Relaxed point defects in As2O3 (Fd-3m)

Each is one defect in a periodic cell, named by the atoms that it adds and removes. Nearby atoms may have rearranged, and its site needn't be the most stable one. Unless it was free, the lattice is the bulk crystal's, which may come from another functional.

Ge in place of one As atom (As31GeO48, atomic moments summing to 0.7 μB), relaxed in HSE06:
80
Lattice="0 10.9246 0 -10.9246 0 0 0 0 10.9246" pbc="T T T"
As -8.402 0.216 0.219
As -10.721 2.51 0.203
As -2.96 5.68 0.24
As -5.243 7.974 0.239
O -6.854 4.085 0.585
O -1.36 9.556 0.559
O -7.578 1.347 1.345
O -9.602 3.355 1.329
O -0.546 1.378 1.379
O -4.101 4.913 1.397
O -6.017 6.838 1.396
O -2.169 6.832 1.37
O -4.089 8.76 1.37
O -9.539 10.383 1.386
O -1.378 4.099 2.172
O -6.821 9.565 2.18
Ge -8.508 2.444 2.435
As -10.717 0.207 2.517
As -5.235 5.701 2.548
As -2.937 7.987 2.511
As -0.205 5.228 2.931
As -5.692 10.732 2.949
As -2.523 2.965 2.967
As -7.957 8.416 2.967
O -4.08 6.849 3.306
O -9.598 1.339 3.353
O -6.846 0.588 4.087
O -1.373 2.174 4.099
O -10.34 4.072 4.064
O -3.277 4.118 4.12
O -1.328 6.017 4.094
O -6.805 7.655 4.118
O -8.747 9.559 4.106
O -4.903 9.599 4.102
O -4.094 1.398 4.914
O -9.525 6.831 4.907
As -0.198 2.937 5.223
As -7.983 10.725 5.239
As -2.467 5.255 5.256
As -5.666 8.455 5.258
As -2.954 0.239 5.681
As -5.229 2.549 5.7
As -8.374 5.695 5.69
As -10.682 7.969 5.678
O -1.324 4.097 6.015
O -6.824 9.594 6.025
O -6.011 1.397 6.837
O -2.165 1.37 6.834
O -9.525 4.909 6.824
O -7.616 6.845 6.843
O -0.54 6.821 6.819
O -9.552 8.755 6.832
O -4.099 10.383 6.826
O -4.075 3.306 6.85
O -1.364 9.557 7.634
O -6.804 4.115 7.65
As -5.241 0.239 7.975
As -2.934 2.511 7.99
As -10.683 5.677 7.963
As -8.41 7.983 7.985
As -7.956 2.964 8.409
As -2.509 8.413 8.413
As -0.217 10.698 8.413
As -5.667 5.257 8.454
O -4.087 1.37 8.761
O -9.552 6.828 8.754
O -1.358 0.555 9.561
O -6.823 2.178 9.561
O -8.75 4.102 9.55
O -4.907 4.101 9.6
O -6.829 6.022 9.591
O -1.366 7.631 9.557
O -10.363 9.554 9.56
O -3.287 9.557 9.559
O -9.541 1.38 10.383
O -4.103 6.825 10.382
As -5.698 2.947 10.731
As -7.99 5.235 10.718
As -0.221 8.407 10.701
As -2.507 10.699 10.703

W in place of one As atom (As31O48W, charge +1, atomic moments summing to 1.7 μB), loosely relaxed in r2SCAN+rVV10:
80
Lattice="0 10.9246 0 -10.9246 0 0 0 0 10.9246" pbc="T T T"
As -10.774 2.446 0.13
As -8.017 4.995 0.05
As -2.962 5.604 0.343
As -5.346 7.83 0.324
O -1.505 9.523 0.504
O -6.965 3.617 0.855
O -7.496 1.01 1.011
O -0.596 1.325 1.318
O -9.575 3.183 1.314
O -9.618 10.28 1.287
O -2.164 6.839 1.394
O -4.167 8.719 1.377
O -4.051 4.862 1.578
O -6.031 6.716 1.577
O -6.862 9.462 2.068
W -8.252 2.227 2.234
O -1.264 4.117 2.199
As -10.779 0.13 2.436
As -2.921 8.04 2.502
As -5.716 10.714 2.639
As -5.14 5.681 2.76
As -2.444 3.006 3.007
As -0.061 5.233 2.951
As -7.984 8.381 2.991
O -9.581 1.311 3.183
O -4.006 6.919 3.418
O -6.971 0.842 3.616
O -8.768 9.673 4.003
O -4.956 9.802 3.975
O -1.271 2.187 4.12
O -10.171 4.05 4.062
O -1.16 6.046 4.122
O -3.149 4.182 4.182
O -6.799 7.766 4.189
O -4.061 1.576 4.853
As -8.022 0.041 4.995
O -9.412 6.894 4.969
As -0.069 2.938 5.24
As -5.662 8.701 5.225
As -2.304 5.31 5.313
As -2.969 0.344 5.595
As -5.151 2.759 5.671
As -10.649 7.995 5.692
As -8.244 5.801 5.81
O -6.835 9.935 5.839
O -1.165 4.114 6.051
O -6.037 1.577 6.71
O -4.176 10.483 6.688
O -2.169 1.395 6.827
O -0.503 6.82 6.821
O -4.014 3.419 6.905
O -9.414 4.963 6.906
O -9.572 8.835 6.878
O -7.554 6.985 6.99
O -1.483 9.512 7.554
As -5.35 0.326 7.825
O -6.798 4.191 7.768
As -2.926 2.507 8.025
As -10.653 5.695 8
As -8.466 8.088 8.09
As -2.628 8.356 8.338
As -0.352 10.675 8.339
As -7.985 2.994 8.388
O -4.169 1.381 8.706
As -5.66 5.226 8.706
O -9.575 6.88 8.84
O -1.504 0.523 9.503
O -6.861 2.073 9.467
O -1.486 7.575 9.497
O -10.502 9.537 9.521
O -3.437 9.496 9.477
O -8.766 4.006 9.681
O -4.952 3.976 9.807
O -6.832 5.84 9.942
O -9.616 1.296 10.277
O -4.171 6.693 10.48
As -2.673 10.649 10.631
As -5.715 2.642 10.719
As -0.355 8.356 10.661
As -8.571 10.886 10.879

W in place of one As atom (As31O48W, charge -1, atomic moments summing to 1.8 μB), loosely relaxed in r2SCAN+rVV10:
80
Lattice="0 10.9246 0 -10.9246 0 0 0 0 10.9246" pbc="T T T"
As -8.418 0.142 0.136
As -10.727 2.523 0.188
As -3.02 5.589 0.322
As -5.339 7.867 0.315
O -1.438 9.505 0.512
O -7.026 3.815 0.745
O -7.369 1.182 1.176
O -9.637 3.474 1.263
O -0.546 1.394 1.387
O -2.188 6.801 1.374
O -4.138 8.721 1.363
O -9.528 10.363 1.377
O -4.13 4.856 1.537
O -6.058 6.752 1.536
O -1.363 4.102 2.145
O -6.833 9.511 2.107
W -8.36 2.425 2.344
As -10.693 0.222 2.53
As -2.935 7.999 2.498
As -5.216 5.681 2.723
As -5.742 10.791 2.775
As -0.113 5.198 2.859
As -2.496 2.968 2.974
As -7.971 8.406 2.966
O -9.59 1.315 3.431
O -4.035 6.89 3.392
O -6.958 0.73 3.838
O -10.222 4.014 3.965
O -4.948 9.75 4.036
O -1.331 2.158 4.089
O -1.198 6.007 4.07
O -8.781 9.593 4.058
O -3.2 4.143 4.155
O -6.797 7.727 4.158
O -4.099 1.523 4.865
O -9.423 6.831 4.904
As -8.059 10.892 5.091
As -0.071 2.892 5.161
As -5.677 8.634 5.25
As -2.325 5.267 5.268
As -2.991 0.311 5.608
As -10.636 7.942 5.636
As -5.193 2.711 5.682
As -8.238 5.738 5.724
O -6.858 9.81 5.93
O -1.172 4.083 5.983
O -4.162 10.442 6.732
O -2.164 1.366 6.818
O -6.038 1.524 6.753
O -9.423 4.906 6.81
O -0.505 6.778 6.769
O -9.573 8.776 6.835
O -4.017 3.378 6.897
O -7.562 6.924 6.922
O -1.436 9.502 7.56
O -6.793 4.148 7.718
As -5.322 0.305 7.873
As -10.639 5.633 7.924
As -2.919 2.489 8.013
As -8.449 8.03 8.031
As -7.977 2.96 8.385
As -2.577 8.359 8.363
As -0.291 10.653 8.354
As -5.684 5.235 8.645
O -4.127 1.356 8.728
O -9.576 6.827 8.765
O -1.438 0.51 9.506
O -6.851 2.105 9.507
O -1.436 7.561 9.506
O -10.435 9.508 9.509
O -3.379 9.5 9.501
O -8.805 4.056 9.559
O -4.974 4.028 9.779
O -6.874 5.909 9.816
O -9.531 1.386 10.36
O -4.182 6.722 10.452
As -0.292 8.356 10.656
As -2.588 10.648 10.65
As -5.779 2.763 10.807
As -8.105 5.084 10.87

W in place of one As atom (As31O48W, charge -3), loosely relaxed in r2SCAN+rVV10:
80
Lattice="0 10.9246 0 -10.9246 0 0 0 0 10.9246" pbc="T T T"
As -5.85 2.734 0.051
As -8.192 5.074 0.051
As -8.406 0.166 0.176
As -10.76 2.519 0.176
As -3.038 5.574 0.347
As -5.355 7.888 0.344
O -1.43 9.494 0.483
O -7.081 3.844 0.853
O -7.506 1.274 1.276
O -9.651 3.419 1.276
O -0.574 1.361 1.371
O -2.178 6.813 1.355
O -4.116 8.749 1.351
O -9.563 10.353 1.372
O -4.13 4.892 1.602
O -6.038 6.797 1.599
O -1.325 4.058 2.089
O -6.869 9.6 2.09
As -10.754 0.172 2.531
W -8.415 2.51 2.52
As -2.897 8.034 2.476
As -5.843 0.047 2.758
As -10.878 5.082 2.759
As -5.204 5.725 2.794
As -2.478 2.943 2.924
As -7.985 8.448 2.923
O -9.662 1.265 3.439
O -3.982 6.949 3.408
O -7.082 0.832 3.865
O -10.093 3.843 3.865
O -1.341 2.101 4.05
O -1.006 5.917 4.01
O -5.01 9.918 4.01
O -3.107 4.146 4.129
O -6.781 7.819 4.128
O -8.824 9.586 4.051
O -4.138 1.603 4.891
O -9.32 6.785 4.891
As -8.18 0.023 5.097
As -10.903 2.745 5.095
As -2.154 5.225 5.211
As -5.7 8.769 5.211
As -3.029 0.372 5.588
As -10.551 7.895 5.585
As -5.225 2.793 5.718
As -8.129 5.699 5.716
O -1.022 4.015 5.917
O -6.91 9.902 5.916
O -0.424 6.742 6.731
O -4.182 10.499 6.733
O -2.172 1.391 6.816
O -6.039 1.588 6.793
O -9.333 4.887 6.794
O -9.53 8.752 6.811
O -3.998 3.425 6.934
O -7.493 6.926 6.931
O -1.412 9.512 7.538
O -6.804 4.122 7.829
As -5.329 0.358 7.896
As -10.563 5.597 7.896
As -2.898 2.519 8.028
As -8.4 8.028 8.023
As -2.557 8.367 8.327
As -0.261 10.663 8.342
As -8.008 2.919 8.457
O -4.102 1.381 8.747
O -9.539 6.825 8.743
As -5.721 5.201 8.786
O -1.424 0.499 9.492
O -1.423 7.563 9.473
O -10.426 9.5 9.492
O -3.36 9.502 9.473
O -6.885 2.085 9.602
O -8.848 4.041 9.602
O -5.019 3.997 9.928
O -6.928 5.898 9.926
O -9.573 1.352 10.362
O -4.2 6.727 10.489
As -0.274 8.342 10.637
As -2.582 10.651 10.638

W in place of one As atom (As31O48W, charge -2, atomic moments summing to 1.4 μB), loosely relaxed in r2SCAN+rVV10:
80
Lattice="0 10.9246 0 -10.9246 0 0 0 0 10.9246" pbc="T T T"
As -5.805 2.758 0.017
As -8.168 5.116 0.013
As -8.422 0.142 0.15
As -10.784 2.505 0.15
As -3.019 5.594 0.345
As -5.334 7.905 0.342
O -1.434 9.492 0.478
O -7.075 3.851 0.86
O -7.514 1.215 1.255
O -0.595 1.355 1.347
O -9.71 3.411 1.255
O -9.572 10.333 1.348
O -2.165 6.819 1.368
O -4.11 8.761 1.364
O -4.117 4.894 1.589
O -6.036 6.807 1.587
O -1.365 4.075 2.101
O -6.853 9.561 2.099
As -10.771 0.156 2.487
W -8.455 2.471 2.459
As -2.891 8.04 2.479
As -0.031 5.121 2.759
As -5.189 5.739 2.77
As -5.805 10.894 2.757
As -2.509 2.967 2.957
As -7.96 8.416 2.955
O -9.679 1.248 3.401
O -3.982 6.947 3.405
O -7.048 0.809 3.832
O -10.112 3.879 3.834
O -1.335 2.132 4.048
O -1.059 5.941 4.017
O -8.797 9.589 4.047
O -4.984 9.866 4.015
O -3.145 4.161 4.153
O -6.767 7.781 4.152
O -4.138 1.585 4.907
O -9.337 6.783 4.909
As -0.002 2.796 5.083
As -8.131 10.922 5.083
As -2.189 5.241 5.234
As -5.684 8.736 5.231
As -3.02 0.352 5.602
As -10.571 7.902 5.6
As -5.218 2.773 5.751
As -8.148 5.705 5.754
O -1.039 4.039 5.918
O -6.887 9.885 5.916
O -0.441 6.75 6.747
O -4.174 10.483 6.746
O -2.16 1.391 6.807
O -6.038 1.577 6.828
O -9.345 4.886 6.833
O -9.531 8.763 6.804
O -3.994 3.426 6.937
O -7.492 6.93 6.939
O -1.429 9.497 7.546
O -6.776 4.146 7.828
As -5.309 0.34 7.922
As -10.583 5.617 7.924
As -2.882 2.516 8.021
As -8.406 8.043 8.019
As -2.575 8.352 8.34
As -0.278 10.647 8.34
As -7.972 2.952 8.466
O -4.086 1.384 8.749
O -9.537 6.84 8.748
As -5.688 5.23 8.778
O -1.433 0.499 9.484
O -1.432 7.55 9.48
O -10.428 9.493 9.484
O -3.376 9.495 9.48
O -6.863 2.112 9.62
O -8.82 4.06 9.617
O -4.985 4.02 9.91
O -6.902 5.928 9.909
O -9.572 1.355 10.362
O -4.186 6.74 10.493
As -0.275 8.335 10.633
As -2.59 10.651 10.633

W in place of one As atom (As31O48W, atomic moments summing to 2.5 μB), loosely relaxed in r2SCAN+rVV10:
80
Lattice="0 10.9246 0 -10.9246 0 0 0 0 10.9246" pbc="T T T"
As -8.51 0.025 0.018
As -8.044 5.01 0.005
As -10.728 2.511 0.176
As -2.963 5.602 0.329
As -5.349 7.825 0.306
O -1.508 9.525 0.512
O -6.959 3.698 0.777
O -7.433 1.047 1.044
O -9.552 3.308 1.272
O -9.591 10.32 1.321
O -0.557 1.377 1.367
O -2.17 6.83 1.391
O -4.169 8.704 1.363
O -6.035 6.704 1.548
O -4.056 4.849 1.552
O -6.857 9.453 2.081
O -1.279 4.125 2.201
W -8.236 2.29 2.288
As -10.732 0.184 2.5
As -2.941 8.024 2.501
As -5.158 5.66 2.728
As -5.738 10.728 2.677
As -0.067 5.23 2.947
As -2.438 2.992 2.997
As -7.982 8.365 2.984
O -9.556 1.274 3.302
O -4.022 6.889 3.403
O -6.962 0.776 3.694
O -8.776 9.606 4.029
O -4.951 9.761 3.98
O -1.284 2.188 4.131
O -10.184 4.057 4.069
O -1.176 6.044 4.12
O -3.163 4.167 4.171
O -6.798 7.723 4.179
O -4.064 1.548 4.841
As -8.048 0.005 5.005
O -9.433 6.883 4.969
As -0.073 2.935 5.237
As -5.673 8.67 5.226
As -2.32 5.296 5.302
As -2.969 0.326 5.596
As -5.164 2.725 5.654
As -10.66 7.995 5.689
As -8.255 5.788 5.795
O -6.845 9.884 5.858
O -1.179 4.112 6.049
O -6.04 1.548 6.701
O -4.171 10.464 6.692
O -2.175 1.389 6.823
O -0.508 6.821 6.826
O -4.028 3.401 6.882
O -9.433 4.963 6.892
O -9.577 8.821 6.879
O -7.572 6.972 6.976
O -1.474 9.52 7.564
O -6.796 4.18 7.719
As -5.352 0.309 7.823
As -2.943 2.503 8.016
As -10.661 5.687 8.002
As -8.461 8.083 8.087
As -7.983 2.989 8.367
As -2.616 8.364 8.351
As -0.342 10.684 8.36
O -4.171 1.367 8.698
As -5.669 5.225 8.668
O -9.578 6.878 8.83
O -1.507 0.527 9.508
O -6.857 2.089 9.453
O -1.476 7.581 9.511
O -10.5 9.536 9.524
O -3.432 9.501 9.487
O -8.775 4.036 9.608
O -4.946 3.981 9.76
O -6.84 5.859 9.881
O -9.588 1.332 10.311
O -4.166 6.694 10.463
As -2.663 10.658 10.643
As -5.737 2.681 10.728
As -0.345 8.375 10.675

W in place of one As atom (As31O48W, charge +2, atomic moments summing to 0.9 μB), loosely relaxed in r2SCAN+rVV10:
80
Lattice="0 10.9246 0 -10.9246 0 0 0 0 10.9246" pbc="T T T"
As -8.021 4.984 0.045
As -10.772 2.465 0.175
As -2.956 5.619 0.326
As -5.359 7.822 0.334
O -1.573 9.563 0.561
O -6.931 3.605 0.882
O -7.447 0.961 0.951
O -9.43 3.092 1.242
O -0.61 1.342 1.342
O -9.725 10.202 1.266
O -2.163 6.864 1.387
O -4.192 8.709 1.409
O -4.034 4.85 1.544
O -6.038 6.687 1.571
W -8.065 2.098 2.092
O -6.849 9.487 2.085
O -1.182 4.106 2.197
As -10.77 0.174 2.464
As -2.951 8.019 2.54
As -5.64 10.669 2.649
As -5.145 5.633 2.731
As -2.37 2.989 3.001
As -0.032 5.26 2.985
As -7.976 8.389 2.986
O -9.428 1.243 3.082
O -4.019 6.867 3.418
O -6.931 0.882 3.598
O -8.768 9.68 3.986
O -4.928 9.772 4.003
O -1.187 2.179 4.122
O -10.144 4.088 4.106
O -1.164 6.052 4.129
O -3.107 4.151 4.161
O -6.803 7.758 4.187
O -4.034 1.539 4.841
As -8.023 0.051 4.977
O -9.432 6.922 4.986
As -5.684 8.681 5.246
As -0.036 2.969 5.276
As -2.312 5.296 5.306
As -2.957 0.321 5.614
As -5.143 2.73 5.623
As -10.651 8.029 5.727
As -8.271 5.799 5.794
O -6.838 9.95 5.82
O -1.168 4.116 6.068
O -6.037 1.572 6.681
O -4.16 10.472 6.72
O -2.165 1.382 6.86
O -4.018 3.418 6.857
O -9.428 4.992 6.92
O -0.502 6.865 6.867
O -9.555 8.859 6.911
O -7.541 6.981 6.969
O -1.472 9.532 7.633
As -5.362 0.336 7.818
O -6.798 4.195 7.753
As -2.949 2.542 8.011
As -10.645 5.731 8.031
As -8.416 8.088 8.078
As -0.459 10.795 8.344
As -7.973 2.996 8.383
As -2.655 8.382 8.378
O -4.193 1.412 8.701
As -5.679 5.253 8.679
O -9.548 6.919 8.855
O -6.847 2.099 9.481
O -1.475 7.632 9.53
O -3.473 9.516 9.507
O -1.571 0.57 9.556
O -8.766 3.996 9.674
O -10.513 9.668 9.665
O -4.924 4.011 9.771
O -6.834 5.828 9.947
O -9.723 1.269 10.208
O -4.156 6.723 10.471
As -9.039 10.599 10.598
As -5.641 2.658 10.667
As -2.749 10.677 10.669
As -0.464 8.347 10.791

W in place of one As atom (As31O48W, charge +3), loosely relaxed in r2SCAN+rVV10:
80
Lattice="0 10.9246 0 -10.9246 0 0 0 0 10.9246" pbc="T T T"
As -10.848 2.467 0.181
As -8.03 4.908 0.271
As -5.514 7.554 0.331
As -2.937 5.543 0.39
O -1.613 9.514 0.543
O -7.681 0.95 0.949
O -0.722 1.319 1.31
O -9.561 3.061 1.283
O -9.798 10.212 1.263
O -2.189 6.837 1.418
O -7.13 3.632 1.456
O -4.298 8.663 1.508
O -4.025 4.764 1.582
O -6.051 6.573 1.71
O -6.787 9.453 2.024
W -8.08 2.14 2.136
O -1.218 4.129 2.204
As -5.188 10.15 2.29
As -10.852 0.188 2.461
As -2.887 7.914 2.641
As -5.084 5.51 2.827
O -9.562 1.291 3.049
As -2.384 2.988 2.996
As -0.037 5.259 2.981
As -7.966 8.462 3.005
O -3.991 6.801 3.477
O -7.13 1.466 3.629
O -4.739 9.648 3.931
O -8.649 9.861 3.908
O -1.216 2.193 4.137
O -10.159 4.11 4.114
O -1.177 6.071 4.122
O -3.117 4.163 4.17
O -6.809 7.843 4.225
O -4.026 1.579 4.77
As -8.026 0.271 4.906
O -9.416 6.961 5.001
As -5.662 8.762 5.227
As -0.035 2.978 5.264
As -2.305 5.313 5.319
As -2.937 0.387 5.548
As -5.084 2.827 5.511
O -6.683 10.227 5.638
As -10.665 8.044 5.732
As -8.257 5.847 5.835
O -1.176 4.118 6.078
O -6.048 1.711 6.577
O -4.158 10.559 6.663
O -2.191 1.416 6.839
O -3.989 3.481 6.8
O -0.511 6.861 6.856
O -9.583 8.89 6.919
O -9.413 5.013 6.95
O -7.561 7.033 7.021
As -5.51 0.335 7.563
O -1.51 9.523 7.597
O -6.805 4.229 7.845
As -2.884 2.646 7.913
As -10.658 5.742 8.037
As -8.471 8.13 8.115
As -0.447 10.743 8.343
As -2.668 8.361 8.356
As -7.963 3.008 8.46
O -4.295 1.512 8.665
As -5.658 5.231 8.764
O -9.579 6.933 8.879
O -1.612 0.552 9.507
O -6.787 2.027 9.455
O -1.513 7.601 9.52
O -3.51 9.489 9.482
O -10.56 9.635 9.632
O -4.737 3.933 9.651
O -8.651 3.913 9.854
O -9.795 1.264 10.212
As -5.189 2.295 10.153
O -6.683 5.641 10.226
O -4.157 6.658 10.564
As -2.741 10.637 10.629
As -0.449 8.347 10.739
As -8.996 10.68 10.68

W in place of one As atom (As31O48W, charge +2, atomic moments summing to 0.9 μB), loosely relaxed in HSE06:
80
Lattice="0 10.9246 0 -10.9246 0 0 0 0 10.9246" pbc="T T T"
As -8.014 4.959 0.057
As -10.76 2.459 0.173
As -2.965 5.63 0.334
As -5.354 7.823 0.345
O -1.583 9.567 0.562
O -7.464 0.938 0.932
O -6.921 3.579 0.867
O -9.412 3.073 1.229
O -9.736 10.206 1.25
O -0.587 1.348 1.345
O -2.171 6.872 1.381
O -4.187 8.708 1.407
O -4.035 4.871 1.551
O -6.024 6.698 1.58
W -8.053 2.075 2.071
O -6.838 9.489 2.101
O -1.189 4.107 2.19
As -10.758 0.175 2.456
As -2.95 8.022 2.531
As -5.133 5.654 2.736
As -5.639 10.674 2.652
As -2.365 2.992 2.995
As -0.04 5.249 2.977
As -7.962 8.399 2.993
O -9.411 1.233 3.069
O -4.013 6.881 3.413
O -6.922 0.868 3.575
O -8.757 9.685 3.983
O -4.928 9.784 4.002
O -1.19 2.186 4.109
O -10.157 4.087 4.09
O -1.164 6.043 4.116
O -3.096 4.149 4.152
O -6.796 7.777 4.19
O -4.033 1.55 4.867
As -8.017 0.059 4.955
O -9.433 6.915 4.986
As -5.684 8.703 5.241
As -0.041 2.973 5.252
As -2.298 5.287 5.292
As -2.966 0.333 5.629
As -5.129 2.734 5.65
As -10.65 8.013 5.723
As -8.276 5.808 5.803
O -6.838 9.966 5.801
O -1.164 4.112 6.047
O -6.025 1.581 6.695
O -4.164 10.485 6.725
O -2.171 1.38 6.87
O -4.011 3.412 6.878
O -9.431 4.991 6.915
O -0.504 6.854 6.853
O -9.568 8.843 6.904
O -7.559 6.982 6.974
O -1.483 9.538 7.646
As -5.356 0.347 7.82
O -6.793 4.197 7.774
As -2.949 2.531 8.021
As -10.646 5.728 8.014
As -8.442 8.077 8.069
As -7.962 3 8.393
As -2.656 8.39 8.389
As -0.474 10.796 8.355
O -4.188 1.408 8.706
As -5.68 5.246 8.702
O -9.564 6.911 8.841
O -6.839 2.108 9.484
O -1.482 7.648 9.538
O -3.472 9.516 9.515
O -1.584 0.562 9.564
O -8.755 3.991 9.682
O -10.537 9.675 9.672
O -4.926 4.006 9.783
O -6.835 5.806 9.964
O -9.737 1.255 10.203
O -4.162 6.726 10.485
As -9.057 10.591 10.585
As -5.64 2.656 10.671
As -2.758 10.673 10.671
As -0.475 8.358 10.795

W in place of one As atom (As31O48W, charge +1, atomic moments summing to 1.8 μB), loosely relaxed in HSE06:
80
Lattice="0 10.9246 0 -10.9246 0 0 0 0 10.9246" pbc="T T T"
As -8.016 4.988 0.045
As -10.763 2.45 0.145
As -2.972 5.612 0.345
As -5.338 7.827 0.327
O -1.495 9.532 0.516
O -6.965 3.622 0.836
O -7.496 1.015 1.014
O -0.579 1.334 1.33
O -9.566 3.189 1.32
O -9.613 10.299 1.296
O -2.176 6.836 1.393
O -4.165 8.708 1.376
O -4.058 4.87 1.569
O -6.025 6.719 1.571
O -6.864 9.474 2.075
W -8.249 2.227 2.232
O -1.264 4.114 2.194
As -10.766 0.143 2.442
As -2.933 8.027 2.498
As -5.723 10.719 2.646
As -5.141 5.685 2.744
As -0.07 5.225 2.95
As -2.437 3.007 3.002
As -7.981 8.394 2.987
O -9.57 1.315 3.188
O -4.015 6.911 3.407
O -6.97 0.83 3.621
O -8.763 9.673 4
O -4.964 9.804 3.969
O -1.27 2.194 4.111
O -10.185 4.051 4.059
O -1.163 6.034 4.113
O -3.138 4.176 4.172
O -6.8 7.778 4.176
O -4.065 1.571 4.863
As -8.02 0.036 4.988
O -9.42 6.884 4.966
As -0.079 2.943 5.228
As -5.669 8.707 5.212
As -2.3 5.299 5.299
As -2.976 0.349 5.604
As -5.149 2.744 5.679
As -10.649 7.983 5.688
As -8.254 5.796 5.8
O -6.839 9.931 5.824
O -1.168 4.111 6.036
O -6.029 1.571 6.715
O -4.173 10.487 6.692
O -2.179 1.396 6.827
O -0.497 6.818 6.818
O -4.02 3.408 6.904
O -9.421 4.965 6.89
O -9.571 8.811 6.866
O -7.569 6.973 6.975
O -1.477 9.519 7.582
As -5.339 0.329 7.824
O -6.803 4.179 7.782
As -2.936 2.502 8.019
As -10.65 5.693 7.987
As -8.469 8.073 8.072
As -7.984 2.991 8.398
As -2.617 8.37 8.361
As -0.352 10.675 8.358
O -4.166 1.379 8.703
As -5.67 5.215 8.708
O -9.572 6.871 8.814
O -1.493 0.524 9.52
O -6.864 2.079 9.476
O -1.479 7.593 9.512
O -10.504 9.544 9.536
O -3.417 9.506 9.496
O -8.762 4.004 9.681
O -4.964 3.972 9.805
O -6.838 5.825 9.936
O -9.612 1.304 10.297
O -4.171 6.697 10.484
As -2.657 10.653 10.642
As -5.722 2.649 10.72
As -0.354 8.369 10.669
As -8.574 10.897 10.891

W in place of one As atom (As31O48W, atomic moments summing to 2.6 μB), loosely relaxed in HSE06:
80
Lattice="0 10.9246 0 -10.9246 0 0 0 0 10.9246" pbc="T T T"
As -8.505 0.04 0.033
As -8.044 5.009 0.001
As -10.718 2.51 0.189
As -2.973 5.612 0.326
As -5.338 7.832 0.31
O -1.496 9.533 0.52
O -6.959 3.71 0.769
O -7.424 1.053 1.051
O -9.552 3.315 1.278
O -9.582 10.339 1.33
O -0.542 1.38 1.373
O -2.181 6.828 1.386
O -4.163 8.699 1.365
O -4.065 4.862 1.539
O -6.027 6.715 1.541
O -6.857 9.467 2.093
O -1.286 4.118 2.193
W -8.238 2.292 2.293
As -10.721 0.193 2.5
As -2.946 8.015 2.495
As -5.158 5.669 2.711
As -5.745 10.735 2.688
As -0.078 5.217 2.938
As -2.44 2.991 2.988
As -7.981 8.38 2.979
O -9.555 1.276 3.311
O -4.027 6.886 3.387
O -6.962 0.767 3.707
O -8.771 9.608 4.028
O -4.963 9.764 3.98
O -1.29 2.191 4.116
O -10.204 4.051 4.057
O -1.181 6.024 4.107
O -3.156 4.159 4.158
O -6.801 7.736 4.165
O -4.069 1.54 4.858
O -9.439 6.871 4.959
As -8.047 10.923 5.005
As -0.084 2.932 5.22
As -5.681 8.671 5.214
As -2.319 5.282 5.285
As -2.976 0.327 5.607
As -5.162 2.712 5.666
As -10.655 7.978 5.687
As -8.27 5.785 5.787
O -6.85 9.875 5.845
O -1.184 4.103 6.027
O -6.031 1.543 6.713
O -4.168 10.469 6.702
O -2.185 1.388 6.823
O -0.505 6.816 6.819
O -4.03 3.388 6.882
O -9.439 4.957 6.875
O -9.576 8.802 6.865
O -7.578 6.958 6.958
O -1.47 9.527 7.591
O -6.8 4.169 7.735
As -5.341 0.312 7.829
As -2.948 2.498 8.011
As -10.653 5.687 7.983
As -8.466 8.061 8.061
As -7.98 2.984 8.382
As -2.608 8.378 8.372
As -0.342 10.684 8.377
O -4.165 1.367 8.696
As -5.679 5.217 8.67
O -9.575 6.866 8.806
O -1.494 0.527 9.524
O -6.855 2.098 9.468
O -1.471 7.6 9.524
O -10.502 9.541 9.535
O -3.411 9.513 9.506
O -8.768 4.034 9.611
O -4.96 3.983 9.764
O -6.847 5.849 9.876
O -9.58 1.34 10.334
O -4.165 6.705 10.467
As -5.742 2.692 10.736
As -0.342 8.385 10.681
As -2.646 10.664 10.655

W in place of one As atom (As31O48W, charge -1, atomic moments summing to 1.9 μB), loosely relaxed in HSE06:
80
Lattice="0 10.9246 0 -10.9246 0 0 0 0 10.9246" pbc="T T T"
As -8.406 0.15 0.144
As -10.707 2.533 0.194
As -3.018 5.6 0.318
As -5.33 7.872 0.314
O -1.433 9.509 0.511
O -7.022 3.822 0.71
O -7.347 1.17 1.164
O -9.637 3.49 1.256
O -0.521 1.402 1.389
O -2.197 6.804 1.373
O -4.135 8.713 1.364
O -9.519 10.379 1.38
O -4.125 4.87 1.526
O -6.044 6.759 1.528
O -6.832 9.505 2.123
O -1.371 4.105 2.159
W -8.368 2.409 2.32
As -10.681 0.23 2.533
As -2.94 7.994 2.495
As -5.213 5.683 2.705
As -5.748 10.781 2.779
As -0.127 5.194 2.866
As -2.497 2.971 2.976
As -7.969 8.406 2.97
O -9.59 1.314 3.433
O -4.04 6.883 3.371
O -6.954 0.702 3.843
O -10.252 4.021 3.975
O -4.952 9.743 4.032
O -1.343 2.169 4.093
O -1.208 6.001 4.073
O -8.771 9.582 4.064
O -3.198 4.141 4.152
O -6.797 7.729 4.154
O -4.101 1.516 4.88
O -9.434 6.832 4.91
As -8.054 10.878 5.083
As -0.089 2.897 5.157
As -5.683 8.637 5.238
As -2.326 5.258 5.264
As -2.995 0.308 5.613
As -10.64 7.941 5.641
As -5.196 2.694 5.686
As -8.257 5.739 5.722
O -6.858 9.803 5.922
O -1.182 4.082 5.985
O -4.158 10.446 6.738
O -2.181 1.367 6.817
O -6.028 1.516 6.76
O -9.432 4.915 6.81
O -0.497 6.783 6.776
O -9.572 8.761 6.833
O -4.029 3.363 6.891
O -7.58 6.915 6.912
O -1.43 9.509 7.588
O -6.796 4.147 7.727
As -5.316 0.301 7.874
As -10.64 5.638 7.924
As -2.93 2.487 8.004
As -8.452 8.02 8.023
As -7.974 2.962 8.389
As -2.57 8.366 8.372
As -0.287 10.656 8.371
O -4.128 1.356 8.721
As -5.693 5.229 8.65
O -9.574 6.825 8.755
O -1.433 0.504 9.515
O -6.849 2.115 9.502
O -1.431 7.582 9.515
O -10.441 9.51 9.517
O -3.357 9.505 9.511
O -8.791 4.061 9.551
O -4.982 4.025 9.771
O -6.876 5.909 9.808
O -9.522 1.388 10.37
O -4.177 6.731 10.459
As -0.288 8.366 10.663
As -2.575 10.651 10.657
As -5.785 2.765 10.796
As -8.1 5.082 10.859
